Relaxed surfaces of FeGeCoAl (F-43m)

Miller indices refer to the conventional cell with roughly a = 5.7 Å. A slab's termination, or an adsorbate's site, needn't be the most stable one. Unless it was free, the lattice is the bulk crystal's, which may come from another functional.

A (110) slab (6 Al, 6 Co, 6 Fe and 6 Ge atoms), relaxed in RPBE:
24
Lattice="4.0708 0 0 0 5.7983 0 0 0 24.317" pbc="T T F"
Ge 2.035 1.472 6.949
Al 2.035 4.302 6.911
Fe 0 0.025 7.088
Co 0 2.86 7.132
Co 2.035 0 9.129
Al 0 1.462 9.109
Ge 0 4.339 9.068
Fe 2.035 2.908 9.155
Ge 2.035 1.452 11.132
Al 2.035 4.359 11.139
Fe 0 0.003 11.152
Co 0 2.91 11.16
Co 2.035 0.011 13.157
Al 0 1.459 13.178
Fe 2.035 2.902 13.165
Ge 0 4.351 13.185
Fe 0 0.009 15.162
Ge 2.035 1.44 15.249
Co 0 2.899 15.188
Al 2.035 4.362 15.208
Fe 2.035 2.924 17.228
Co 2.035 5.759 17.186
Al 0 1.402 17.407
Ge 0 4.371 17.368

A (110) slab with CO2H added as an adsorbate (12 Al, 1 C, 12 Co, 12 Fe, 12 Ge, 1 H and 2 O atoms, net moment 0.9 μB), relaxed in RPBE with the first 24 atoms held:
52
Lattice="4.0708 5.7983 0 -4.0708 5.7983 0 0 0 24.317" pbc="T T F"
Al -2.035 4.302 5.661
Al 2.035 4.302 5.661
Ge -2.035 7.27 5.699
Ge 2.035 7.27 5.699
Fe 0 0.025 5.838
Fe 0 5.824 5.838
Co 0 2.86 5.882
Co 0 8.658 5.882
Ge 0 4.339 7.818
Ge 0 10.138 7.818
Al 0 1.462 7.859
Fe -2.035 2.908 7.905
Fe 2.035 2.908 7.905
Co -2.035 5.798 7.879
Co 2.035 5.798 7.879
Al 0 7.261 7.859
Fe 0 0.003 9.902
Co 0 2.91 9.91
Al -2.035 4.359 9.889
Al 2.035 4.359 9.889
Fe 0 5.801 9.902
Ge -2.035 7.251 9.882
Ge 2.035 7.251 9.882
Co 0 8.708 9.91
Al -0.004 1.456 11.934
Fe -2.036 2.903 11.916
Ge -0.005 4.345 11.936
Co -2.036 5.807 11.907
Co 2.034 5.816 11.901
Al 0.003 7.26 11.927
Fe -2.035 8.695 11.911
Ge 0.003 10.161 11.943
Fe -0.005 0.026 13.943
Al 2.036 4.358 13.9
Fe -0.001 5.807 13.901
Co 0.009 8.703 13.943
Co -0.003 2.888 13.956
Al -2.036 4.352 13.958
Ge -2.034 7.227 13.97
Ge 2.039 7.252 14.012
Co 2.021 5.7 15.84
Fe 2.027 2.916 15.927
Co -2.031 5.772 15.889
Fe 2.004 8.674 16.035
Ge -0.022 4.345 16.062
Al -0.01 7.206 16.14
Ge 0.01 10.146 16.098
Al 0.04 1.384 16.389
C -1.582 2.467 17.857
O -0.598 1.678 18.152
H 1.195 9.375 18.658
O 1.894 8.766 18.961

A (110) slab with CO2H added as an adsorbate (12 Al, 1 C, 12 Co, 12 Fe, 12 Ge, 1 H and 2 O atoms, net moment 2.1 μB), relaxed in RPBE with the first 24 atoms held:
52
Lattice="4.0708 5.7983 0 -4.0708 5.7983 0 0 0 24.317" pbc="T T F"
Al -2.035 4.302 5.661
Al 2.035 4.302 5.661
Ge -2.035 7.27 5.699
Ge 2.035 7.27 5.699
Fe 0 0.025 5.838
Fe 0 5.824 5.838
Co 0 2.86 5.882
Co 0 8.658 5.882
Ge 0 4.339 7.818
Ge 0 10.138 7.818
Al 0 1.462 7.859
Fe -2.035 2.908 7.905
Fe 2.035 2.908 7.905
Co -2.035 5.798 7.879
Co 2.035 5.798 7.879
Al 0 7.261 7.859
Fe 0 0.003 9.902
Co 0 2.91 9.91
Al -2.035 4.359 9.889
Al 2.035 4.359 9.889
Fe 0 5.801 9.902
Ge -2.035 7.251 9.882
Ge 2.035 7.251 9.882
Co 0 8.708 9.91
Al 0.001 1.459 11.931
Fe 2.037 2.901 11.93
Ge 0.002 4.343 11.934
Co -2.033 5.813 11.899
Co 2.035 5.806 11.903
Al -0.001 7.262 11.925
Fe 2.033 8.696 11.917
Ge -0.002 10.16 11.942
Fe -0.002 0.019 13.92
Al -2.038 4.361 13.915
Fe 0.004 5.806 13.888
Co -0.003 2.893 13.974
Al 2.034 4.328 13.96
Ge 2.044 7.227 13.981
Ge -2.046 7.266 14.001
Co -0.006 8.695 13.964
Co -2.032 5.769 15.825
Co 2.047 5.731 15.864
Fe -2.024 2.918 15.963
Ge -0.016 4.416 16.067
Al 0.051 7.161 16.097
Ge 0.031 10.22 16.089
Fe -2.022 8.681 16.173
Al -0.063 1.327 16.511
O -2.04 8.54 18.218
O 0.183 1.432 18.405
C 1.167 2.103 18.882
H 1.259 2.123 19.982

A (110) slab with CO2H added as an adsorbate (12 Al, 1 C, 12 Co, 12 Fe, 12 Ge, 1 H and 2 O atoms, net moment 1.1 μB), relaxed in RPBE with the first 24 atoms held:
52
Lattice="4.0708 5.7983 0 -4.0708 5.7983 0 0 0 24.317" pbc="T T F"
Al -2.035 4.302 5.661
Al 2.035 4.302 5.661
Ge -2.035 7.27 5.699
Ge 2.035 7.27 5.699
Fe 0 0.025 5.838
Fe 0 5.824 5.838
Co 0 2.86 5.882
Co 0 8.658 5.882
Ge 0 4.339 7.818
Ge 0 10.138 7.818
Al 0 1.462 7.859
Fe -2.035 2.908 7.905
Fe 2.035 2.908 7.905
Co -2.035 5.798 7.879
Co 2.035 5.798 7.879
Al 0 7.261 7.859
Fe 0 0.003 9.902
Co 0 2.91 9.91
Al -2.035 4.359 9.889
Al 2.035 4.359 9.889
Fe 0 5.801 9.902
Ge -2.035 7.251 9.882
Ge 2.035 7.251 9.882
Co 0 8.708 9.91
Al -0.001 1.456 11.924
Fe -2.032 2.901 11.906
Fe 2.033 2.902 11.916
Ge 0.006 4.361 11.94
Co -2.037 5.813 11.908
Co 2.037 5.807 11.915
Al 0.002 7.254 11.929
Ge -0.005 10.144 11.934
Co 0.005 2.894 13.918
Al -2.032 4.366 13.913
Fe 4.046 5.811 13.926
Co -0.003 8.705 13.921
Al 2.033 4.375 13.989
Fe 0.022 5.816 13.952
Ge -2.021 7.231 13.984
Ge 2.023 7.229 13.997
Co -2.034 5.731 15.876
Fe -1.991 8.706 15.944
Fe 1.999 8.687 15.899
Ge -0.02 4.319 16.044
Al 0.053 1.429 16.093
Co 2.049 5.815 16.072
Ge 0.025 10.15 16.06
Al -0.07 7.142 16.529
O 2.14 5.838 18.126
O 0.24 7.054 18.412
C 1.273 6.417 18.835
H 1.408 6.376 19.931

A (110) slab (12 Al, 12 Co, 12 Fe and 12 Ge atoms), relaxed in RPBE with the first 24 atoms held:
48
Lattice="4.0708 5.7983 0 -4.0708 5.7983 0 0 0 24.317" pbc="T T F"
Al -2.035 4.302 5.661
Al 2.035 4.302 5.661
Ge -2.035 7.27 5.699
Ge 2.035 7.27 5.699
Fe 0 0.025 5.838
Fe 0 5.824 5.838
Co 0 2.86 5.882
Co 0 8.658 5.882
Ge 0 4.339 7.818
Ge 0 10.138 7.818
Al 0 1.462 7.859
Fe -2.035 2.908 7.905
Fe 2.035 2.908 7.905
Co -2.035 5.798 7.879
Co 2.035 5.798 7.879
Al 0 7.261 7.859
Fe 0 0.003 9.902
Co 0 2.91 9.91
Al -2.035 4.359 9.889
Al 2.035 4.359 9.889
Fe 0 5.801 9.902
Ge -2.035 7.251 9.882
Ge 2.035 7.251 9.882
Co 0 8.708 9.91
Al 0 1.46 11.928
Fe -2.035 2.902 11.914
Fe 2.035 2.902 11.914
Ge 0 4.351 11.935
Co -2.035 5.809 11.906
Co 2.035 5.81 11.906
Al 0 7.258 11.928
Ge 0 10.149 11.935
Fe 0 0.009 13.91
Co 0 2.899 13.938
Fe 0 5.808 13.91
Co 0 8.698 13.938
Al -2.035 4.361 13.957
Al 2.035 4.362 13.956
Ge -2.036 7.239 13.996
Ge 2.036 7.239 13.997
Co -2.035 5.761 15.933
Co 2.036 5.761 15.932
Fe -2.034 2.928 15.975
Fe 2.034 2.926 15.976
Ge 0 4.371 16.116
Ge 0 10.168 16.116
Al -0.001 1.405 16.154
Al 0.001 7.205 16.152
